Relaxed structures from a DFT study of the N vacancy at the threading edge (a-type) dislocation in AlN (P63mc)

They can include metastable forms and reference structures, such as a clean host or a free molecule. Learned potentials proposed many of the starting structures, and made any amorphous part.

The defect in the dipole's cell (Al340N339, charge +3), relaxed in r2SCAN:
679
Lattice="26.4386 0 -0.0002 1.6211 26.9622 -0.0001 0 0 9.9566" pbc="T T T"
Al 23.169 19.125 0.014
Al 18.098 19.244 0.01
Al 26.204 19.412 0.008
Al 2.801 19.57 0
Al 20.51 21.777 0.017
Al 27.454 22.149 0.008
Al 22.254 24.477 0.001
Al 25.636 24.666 0
Al 24.323 22.049 0.076
N 6.07 8.891 1.835
N 8.922 9.118 1.814
N 7.419 11.69 1.845
N 18.999 0.145 1.903
N 15.733 0.236 1.902
N 22.256 0.166 1.904
N 25.556 0.299 1.901
N 12.412 0.423 1.899
N 2.438 0.47 1.899
N 5.765 0.639 1.901
N 9.073 0.671 1.905
N 17.414 2.839 1.895
N 20.63 2.803 1.895
N 23.857 2.852 1.895
N 0.687 2.981 1.895
N 14.166 2.959 1.898
N 3.998 3.159 1.897
N 10.844 3.171 1.89
N 7.377 3.374 1.907
N 19.071 5.486 1.888
N 22.221 5.483 1.888
N 15.929 5.573 1.889
N 25.39 5.563 1.889
N 2.148 5.721 1.891
N 12.779 5.735 1.88
N 5.377 5.958 1.897
N 8.541 6.45 1.883
N 17.608 8.229 1.881
N 20.651 8.166 1.881
N 23.702 8.21 1.88
N 14.6 8.381 1.881
N 26.725 8.354 1.878
N 3.243 8.575 1.871
N 11.647 8.568 1.873
N 19.162 10.892 1.876
N 22.146 10.876 1.875
N 25.112 11.01 1.876
N 16.208 11.052 1.878
N 1.596 11.243 1.875
N 13.288 11.268 1.877
N 4.492 11.496 1.861
N 10.443 11.602 1.856
N 20.653 13.543 1.872
N 23.585 13.639 1.871
N 17.735 13.699 1.874
N 26.48 13.919 1.881
N 14.836 13.964 1.883
N 2.965 14.142 1.874
N 11.934 14.211 1.871
N 5.92 14.312 1.864
N 8.94 14.329 1.864
N 22.071 16.239 1.866
N 19.256 16.317 1.875
N 16.4 16.646 1.893
N 24.908 16.584 1.884
N 1.414 16.798 1.885
N 13.46 16.859 1.88
N 4.397 16.954 1.877
N 7.427 17.017 1.873
N 10.462 16.985 1.874
N 23.075 19.207 1.895
N 18.174 19.265 1.904
N 26.176 19.438 1.891
N 15.1 19.504 1.879
N 2.784 19.576 1.89
N 12.056 19.627 1.883
N 5.873 19.669 1.885
N 8.971 19.687 1.882
N 20.593 21.657 1.949
N 24.081 21.894 1.918
N 17.135 21.971 1.907
N 27.403 22.112 1.911
N 13.83 22.202 1.899
N 4.207 22.257 1.898
N 7.417 22.334 1.893
N 10.613 22.315 1.893
N 22.258 24.424 1.918
N 18.956 24.466 1.91
N 25.595 24.584 1.909
N 15.613 24.684 1.903
N 2.482 24.77 1.903
N 5.775 24.92 1.899
N 12.295 24.9 1.9
N 9.039 24.983 1.899
Al 7.572 8.061 2.447
Al 19.014 1.965 2.477
Al 22.252 1.984 2.478
Al 15.769 2.052 2.477
Al 25.521 2.102 2.478
Al 12.482 2.211 2.482
Al 2.383 2.267 2.476
Al 5.723 2.454 2.474
Al 9.072 2.506 2.477
Al 17.477 4.643 2.478
Al 20.644 4.606 2.477
Al 23.825 4.653 2.476
Al 0.592 4.776 2.476
Al 14.323 4.758 2.482
Al 3.832 4.954 2.472
Al 7.166 5.208 2.466
Al 19.11 7.278 2.479
Al 22.19 7.274 2.478
Al 16.053 7.368 2.481
Al 25.263 7.355 2.478
Al 1.855 7.509 2.478
Al 13.04 7.527 2.487
Al 4.805 7.722 2.473
Al 10.043 7.813 2.483
Al 20.65 9.942 2.48
Al 17.638 10.01 2.48
Al 23.669 9.989 2.479
Al 26.65 10.143 2.477
Al 14.674 10.174 2.478
Al 3.138 10.368 2.47
Al 11.739 10.393 2.467
Al 6.02 10.646 2.464
Al 8.905 10.802 2.461
Al 19.151 12.648 2.484
Al 22.147 12.629 2.484
Al 16.2 12.829 2.479
Al 25.118 12.781 2.479
Al 1.586 13.034 2.475
Al 13.292 13.071 2.473
Al 4.497 13.269 2.471
Al 7.432 13.431 2.47
Al 10.405 13.354 2.472
Al 20.642 15.258 2.496
Al 17.696 15.44 2.479
Al 23.618 15.375 2.476
Al 26.477 15.704 2.484
Al 14.831 15.756 2.483
Al 2.965 15.923 2.477
Al 11.916 15.985 2.475
Al 5.931 16.077 2.474
Al 8.934 16.097 2.473
Al 16.451 18.439 2.472
Al 24.829 18.363 2.47
Al 1.334 18.579 2.486
Al 13.517 18.643 2.477
Al 4.363 18.732 2.478
Al 7.427 18.795 2.475
Al 10.49 18.765 2.474
Al 18.703 21.018 2.496
Al 22.469 20.954 2.495
Al 25.863 21.186 2.516
Al 15.383 21.275 2.476
Al 2.647 21.353 2.486
Al 12.176 21.411 2.474
Al 5.836 21.453 2.477
Al 9.005 21.472 2.475
Al 20.595 23.584 2.475
Al 23.971 23.73 2.498
Al 17.221 23.789 2.473
Al 27.319 23.904 2.489
Al 4.169 24.048 2.48
Al 13.895 24 2.476
Al 7.418 24.129 2.476
Al 10.643 24.111 2.476
Al 18.97 26.312 2.477
Al 22.248 26.275 2.481
Al 25.56 26.402 2.484
Al 15.652 26.494 2.477
Al 2.442 26.566 2.48
Al 5.756 26.722 2.476
Al 12.312 26.71 2.475
Al 9.042 26.794 2.474
Al 11.305 4.826 2.574
Al 22.2 17.835 2.628
Al 19.071 17.913 2.637
N 7.523 8.028 4.309
N 6.017 10.63 4.338
N 8.897 10.782 4.316
N 10.391 13.336 4.349
N 7.434 13.418 4.344
N 23.612 15.398 4.348
N 24.812 18.334 4.342
N 19.015 1.975 4.386
N 22.252 1.996 4.386
N 15.768 2.07 4.386
N 25.517 2.12 4.384
N 12.472 2.246 4.388
N 2.377 2.29 4.385
N 5.722 2.478 4.392
N 9.078 2.534 4.397
N 17.48 4.649 4.378
N 20.644 4.614 4.378
N 23.821 4.664 4.377
N 0.582 4.788 4.377
N 14.317 4.772 4.379
N 11.18 4.936 4.353
N 3.817 4.964 4.378
N 7.149 5.21 4.387
N 19.111 7.28 4.37
N 22.187 7.278 4.37
N 16.058 7.362 4.37
N 25.254 7.354 4.367
N 1.834 7.497 4.363
N 13.057 7.51 4.365
N 4.767 7.695 4.353
N 10.076 7.726 4.359
N 20.648 9.948 4.366
N 17.633 10.007 4.366
N 23.671 9.99 4.365
N 26.653 10.132 4.363
N 14.669 10.16 4.365
N 3.14 10.349 4.36
N 11.734 10.365 4.364
N 22.151 12.641 4.365
N 19.141 12.657 4.366
N 16.19 12.823 4.365
N 25.127 12.777 4.363
N 1.596 13.017 4.365
N 13.28 13.05 4.367
N 4.506 13.256 4.355
N 20.636 15.28 4.356
N 17.704 15.466 4.357
N 14.829 15.739 4.373
N 26.479 15.688 4.373
N 2.968 15.912 4.367
N 11.909 15.971 4.362
N 5.934 16.071 4.36
N 8.932 16.089 4.358
N 22.03 17.958 4.417
N 19.292 18.051 4.425
N 16.49 18.411 4.353
N 1.32 18.573 4.379
N 13.531 18.632 4.371
N 4.356 18.731 4.374
N 7.426 18.796 4.37
N 10.495 18.762 4.37
N 22.431 20.876 4.443
N 18.743 20.984 4.43
N 25.792 21.185 4.427
N 15.417 21.264 4.396
N 2.618 21.363 4.396
N 12.192 21.416 4.384
N 5.828 21.464 4.384
N 9.009 21.481 4.381
N 20.591 23.607 4.391
N 23.96 23.714 4.409
N 17.229 23.805 4.391
N 27.3 23.915 4.399
N 13.904 24.015 4.39
N 4.16 24.066 4.391
N 7.418 24.145 4.386
N 10.647 24.126 4.386
N 18.968 26.328 4.392
N 22.251 26.281 4.396
N 25.555 26.412 4.394
N 15.652 26.518 4.389
N 2.436 26.588 4.39
N 5.755 26.745 4.389
N 12.313 26.734 4.391
N 9.044 26.815 4.389
Al 10.839 3.236 4.948
Al 12.752 5.736 4.941
Al 5.352 5.967 4.94
Al 8.5 6.52 4.923
Al 6.063 8.866 4.945
Al 8.902 9.066 4.931
Al 18.996 0.186 4.968
Al 22.263 0.21 4.969
Al 15.718 0.282 4.965
Al 25.568 0.34 4.968
Al 2.445 0.507 4.966
Al 12.399 0.468 4.962
Al 5.766 0.669 4.962
Al 9.065 0.699 4.961
Al 20.632 2.829 4.964
Al 17.413 2.864 4.963
Al 23.863 2.881 4.963
Al 0.69 3.01 4.96
Al 14.16 2.988 4.956
Al 3.995 3.187 4.957
Al 7.368 3.4 4.954
Al 19.072 5.495 4.962
Al 22.222 5.494 4.962
Al 15.928 5.578 4.959
Al 25.389 5.574 4.958
Al 2.138 5.728 4.952
Al 17.603 8.218 4.966
Al 20.65 8.161 4.966
Al 23.704 8.202 4.964
Al 26.726 8.339 4.962
Al 14.595 8.365 4.965
Al 11.63 8.534 4.956
Al 3.238 8.55 4.959
Al 19.152 10.871 4.972
Al 22.152 10.857 4.971
Al 16.188 11.024 4.968
Al 25.129 10.984 4.967
Al 1.616 11.211 4.962
Al 13.264 11.234 4.962
Al 4.507 11.47 4.957
Al 10.414 11.564 4.956
Al 7.424 11.66 4.952
Al 20.648 13.509 4.984
Al 23.611 13.61 4.974
Al 17.703 13.665 4.976
Al 14.799 13.921 4.968
Al 26.515 13.875 4.969
Al 2.991 14.112 4.964
Al 11.902 14.178 4.964
Al 5.934 14.29 4.96
Al 8.931 14.31 4.958
Al 19.217 16.233 5.013
Al 22.098 16.16 4.995
Al 24.958 16.531 4.98
Al 16.347 16.598 4.979
Al 1.445 16.768 4.975
Al 13.427 16.83 4.971
Al 4.414 16.937 4.968
Al 7.43 17.006 4.964
Al 10.448 16.97 4.965
Al 23.31 19.19 4.981
Al 17.998 19.274 4.996
Al 26.205 19.4 4.989
Al 15.075 19.478 4.977
Al 2.799 19.57 4.979
Al 12.044 19.622 4.97
Al 5.879 19.67 4.97
Al 8.969 19.687 4.967
Al 20.52 21.837 4.993
Al 17.083 22.041 4.989
Al 24.093 21.953 5.024
Al 27.417 22.141 4.99
Al 13.814 22.226 4.973
Al 4.215 22.277 4.975
Al 7.419 22.35 4.968
Al 10.607 22.331 4.968
Al 18.929 24.537 4.973
Al 22.259 24.488 4.98
Al 25.613 24.633 4.982
Al 15.59 24.734 4.969
Al 2.494 24.808 4.975
Al 5.781 24.949 4.968
Al 12.282 24.93 4.966
Al 9.037 25.007 4.965
Al 20.693 18.852 5.228
N 3.244 8.573 6.849
N 6.07 8.89 6.813
N 8.922 9.117 6.792
N 4.493 11.495 6.84
N 10.442 11.601 6.834
N 7.419 11.689 6.824
N 11.93 14.209 6.849
N 5.921 14.311 6.843
N 8.939 14.329 6.842
N 22.102 16.17 6.824
N 23.319 19.2 6.832
N 15.73 0.242 6.88
N 18.998 0.15 6.882
N 22.255 0.17 6.883
N 25.556 0.299 6.879
N 12.41 0.426 6.877
N 2.438 0.47 6.877
N 5.764 0.639 6.879
N 9.072 0.672 6.883
N 17.414 2.841 6.874
N 20.63 2.805 6.873
N 23.858 2.853 6.873
N 0.687 2.981 6.873
N 14.165 2.961 6.876
N 3.998 3.159 6.875
N 10.843 3.172 6.869
N 7.377 3.374 6.885
N 19.071 5.487 6.866
N 22.221 5.484 6.866
N 15.928 5.573 6.867
N 25.39 5.563 6.867
N 2.148 5.72 6.87
N 12.778 5.736 6.858
N 5.377 5.958 6.875
N 8.542 6.45 6.861
N 17.607 8.229 6.859
N 20.651 8.167 6.859
N 23.702 8.21 6.858
N 14.599 8.38 6.86
N 26.726 8.352 6.856
N 11.647 8.567 6.851
N 19.161 10.893 6.854
N 22.147 10.876 6.853
N 16.205 11.049 6.857
N 25.115 11.005 6.853
N 1.598 11.24 6.854
N 13.286 11.266 6.855
N 20.651 13.542 6.853
N 23.598 13.632 6.85
N 17.722 13.696 6.858
N 26.488 13.912 6.861
N 14.828 13.958 6.861
N 2.968 14.139 6.852
N 19.219 16.268 6.855
N 16.377 16.638 6.873
N 24.929 16.577 6.876
N 1.426 16.794 6.863
N 13.448 16.855 6.858
N 4.402 16.953 6.855
N 7.428 17.017 6.852
N 10.458 16.984 6.853
N 17.995 19.273 6.854
N 26.221 19.423 6.874
N 15.067 19.493 6.864
N 2.799 19.575 6.868
N 12.044 19.627 6.861
N 5.876 19.67 6.862
N 8.969 19.688 6.86
N 20.551 21.753 6.873
N 24.051 21.899 6.934
N 17.103 21.998 6.888
N 27.401 22.114 6.888
N 13.823 22.204 6.876
N 4.207 22.258 6.876
N 7.417 22.335 6.871
N 10.611 22.316 6.871
N 22.253 24.438 6.899
N 18.947 24.484 6.891
N 25.591 24.585 6.893
N 15.607 24.692 6.881
N 2.481 24.77 6.882
N 5.774 24.921 6.877
N 12.294 24.901 6.878
N 9.038 24.984 6.877
N 20.697 18.894 7.042
Al 7.166 5.208 7.445
Al 7.572 8.06 7.425
Al 3.139 10.367 7.449
Al 11.738 10.392 7.446
Al 6.02 10.645 7.442
Al 8.905 10.801 7.44
Al 4.5 13.268 7.449
Al 7.432 13.43 7.448
Al 22.193 17.868 7.407
Al 22.414 20.878 7.365
Al 18.663 21.009 7.416
Al 25.842 21.184 7.446
Al 19.014 1.968 7.456
Al 22.252 1.986 7.456
Al 15.767 2.055 7.456
Al 25.521 2.103 7.455
Al 12.48 2.212 7.46
Al 2.383 2.267 7.454
Al 5.723 2.454 7.452
Al 9.072 2.507 7.455
Al 17.476 4.644 7.456
Al 20.644 4.607 7.455
Al 23.825 4.654 7.455
Al 0.592 4.776 7.454
Al 14.322 4.759 7.461
Al 3.832 4.953 7.45
Al 19.11 7.279 7.457
Al 22.19 7.275 7.456
Al 16.053 7.369 7.459
Al 25.263 7.355 7.456
Al 1.856 7.508 7.456
Al 13.04 7.527 7.465
Al 4.806 7.722 7.451
Al 10.042 7.813 7.462
Al 20.65 9.944 7.458
Al 17.637 10.01 7.459
Al 23.67 9.989 7.457
Al 26.651 10.14 7.455
Al 14.672 10.173 7.457
Al 22.149 12.633 7.461
Al 19.147 12.651 7.463
Al 16.195 12.827 7.46
Al 25.123 12.775 7.459
Al 1.59 13.031 7.454
Al 13.288 13.068 7.452
Al 10.402 13.352 7.451
Al 20.642 15.268 7.484
Al 17.689 15.447 7.48
Al 23.625 15.37 7.475
Al 26.487 15.699 7.462
Al 14.822 15.752 7.46
Al 2.971 15.92 7.456
Al 11.91 15.982 7.455
Al 5.933 16.076 7.453
Al 8.933 16.095 7.452
Al 19.153 17.984 7.45
Al 16.436 18.436 7.481
Al 24.857 18.369 7.487
Al 1.354 18.577 7.466
Al 13.502 18.64 7.458
Al 4.37 18.731 7.457
Al 7.428 18.795 7.453
Al 10.484 18.764 7.454
Al 15.372 21.267 7.451
Al 2.645 21.353 7.456
Al 12.172 21.411 7.452
Al 5.836 21.453 7.454
Al 9.004 21.473 7.453
Al 20.586 23.591 7.459
Al 23.964 23.715 7.461
Al 17.215 23.8 7.458
Al 27.315 23.903 7.462
Al 4.168 24.048 7.457
Al 13.894 24.001 7.454
Al 7.418 24.129 7.454
Al 10.642 24.112 7.454
Al 18.967 26.319 7.457
Al 22.248 26.278 7.46
Al 25.559 26.402 7.455
Al 15.65 26.498 7.456
Al 2.442 26.567 7.457
Al 5.756 26.722 7.454
Al 12.312 26.711 7.453
Al 9.042 26.794 7.452
Al 11.304 4.827 7.553
Al 20.779 19.152 8.978
N 11.181 4.935 9.332
N 19.111 7.28 9.349
N 22.187 7.278 9.348
N 16.059 7.362 9.348
N 25.254 7.355 9.346
N 1.835 7.497 9.341
N 13.058 7.511 9.344
N 4.767 7.695 9.332
N 10.077 7.726 9.337
N 7.523 8.028 9.288
N 20.648 9.947 9.345
N 17.634 10.007 9.345
N 23.67 9.989 9.344
N 26.653 10.132 9.342
N 14.671 10.162 9.344
N 3.14 10.35 9.338
N 11.735 10.365 9.343
N 6.017 10.63 9.316
N 8.898 10.782 9.294
N 22.149 12.639 9.342
N 19.143 12.656 9.344
N 16.197 12.83 9.347
N 25.126 12.775 9.344
N 1.594 13.02 9.345
N 13.283 13.052 9.347
N 4.505 13.256 9.334
N 10.393 13.336 9.328
N 7.434 13.418 9.322
N 2.967 15.913 9.347
N 11.913 15.971 9.343
N 5.934 16.07 9.338
N 8.933 16.089 9.337
N 22.07 17.891 9.258
N 19.323 18.081 9.318
N 7.428 18.796 9.349
N 10.497 18.762 9.35
N 22.018 20.645 9.289
N 19.016 1.972 9.365
N 22.251 1.996 9.364
N 15.768 2.068 9.365
N 25.519 2.125 9.362
N 12.473 2.245 9.366
N 2.378 2.291 9.363
N 5.723 2.478 9.37
N 9.078 2.534 9.376
N 17.48 4.649 9.356
N 20.644 4.614 9.356
N 23.821 4.664 9.355
N 0.583 4.79 9.355
N 14.317 4.771 9.357
N 3.817 4.964 9.357
N 7.149 5.21 9.365
N 20.637 15.282 9.351
N 23.609 15.389 9.353
N 17.727 15.484 9.361
N 14.837 15.742 9.353
N 26.476 15.695 9.353
N 16.513 18.426 9.381
N 24.788 18.376 9.389
N 1.319 18.575 9.364
N 13.537 18.633 9.354
N 4.357 18.731 9.354
N 18.753 20.972 9.367
N 25.846 21.196 9.379
N 15.414 21.269 9.372
N 2.633 21.363 9.37
N 12.193 21.416 9.363
N 5.832 21.464 9.362
N 9.011 21.481 9.359
N 20.593 23.579 9.396
N 23.972 23.724 9.385
N 17.231 23.797 9.376
N 27.308 23.922 9.378
N 13.904 24.015 9.369
N 4.163 24.067 9.369
N 7.419 24.146 9.365
N 10.647 24.126 9.364
N 18.97 26.322 9.374
N 22.252 26.273 9.377
N 25.558 26.427 9.368
N 15.653 26.515 9.369
N 2.438 26.592 9.368
N 5.756 26.746 9.368
N 12.314 26.734 9.37
N 9.044 26.815 9.368
Al 18.997 0.182 9.946
Al 22.262 0.211 9.947
Al 15.72 0.278 9.943
Al 25.572 0.348 9.946
Al 2.447 0.509 9.944
Al 12.4 0.466 9.941
Al 5.767 0.67 9.94
Al 9.065 0.699 9.939
Al 20.631 2.829 9.943
Al 17.413 2.863 9.941
Al 23.862 2.882 9.941
Al 0.691 3.013 9.939
Al 14.161 2.987 9.934
Al 3.996 3.188 9.936
Al 10.839 3.235 9.927
Al 7.368 3.401 9.933
Al 19.071 5.495 9.941
Al 22.222 5.494 9.94
Al 15.928 5.578 9.937
Al 25.389 5.574 9.936
Al 2.139 5.729 9.93
Al 12.753 5.736 9.92
Al 5.353 5.968 9.918
Al 8.5 6.52 9.902
Al 17.604 8.219 9.944
Al 20.65 8.161 9.944
Al 23.704 8.203 9.942
Al 26.726 8.34 9.941
Al 14.596 8.366 9.943
Al 11.631 8.534 9.935
Al 3.238 8.551 9.937
Al 6.063 8.866 9.924
Al 8.903 9.066 9.909
Al 19.153 10.874 9.948
Al 22.151 10.858 9.948
Al 16.192 11.029 9.945
Al 25.128 10.984 9.945
Al 1.614 11.212 9.941
Al 13.266 11.236 9.94
Al 4.507 11.471 9.935
Al 10.415 11.564 9.935
Al 7.424 11.66 9.93
Al 23.607 13.61 9.949
Al 17.716 13.681 9.948
Al 14.804 13.925 9.946
Al 26.51 13.88 9.945
Al 2.99 14.113 9.943
Al 11.904 14.179 9.942
Al 5.934 14.29 9.938
Al 8.932 14.31 9.936
Al 22.089 16.214 9.941
Al 19.252 16.331 9.943
Al 24.946 16.541 9.945
Al 13.433 16.832 9.948
Al 4.414 16.937 9.947
Al 7.43 17.006 9.942
Al 10.45 16.97 9.943
Al 15.089 19.486 9.948
Al 12.049 19.623 9.948
Al 5.88 19.67 9.949
Al 8.971 19.687 9.946
Al 17.097 22.019 9.947
Al 13.816 22.225 9.949
Al 7.421 22.35 9.946
Al 10.609 22.331 9.946
Al 18.934 24.526 9.948
Al 15.593 24.729 9.947
Al 12.283 24.93 9.944
Al 5.784 24.95 9.947
Al 9.038 25.007 9.944
Al 20.648 13.519 9.955
Al 16.36 16.606 9.95
Al 1.443 16.77 9.953
Al 4.223 22.278 9.952
Al 2.501 24.814 9.953
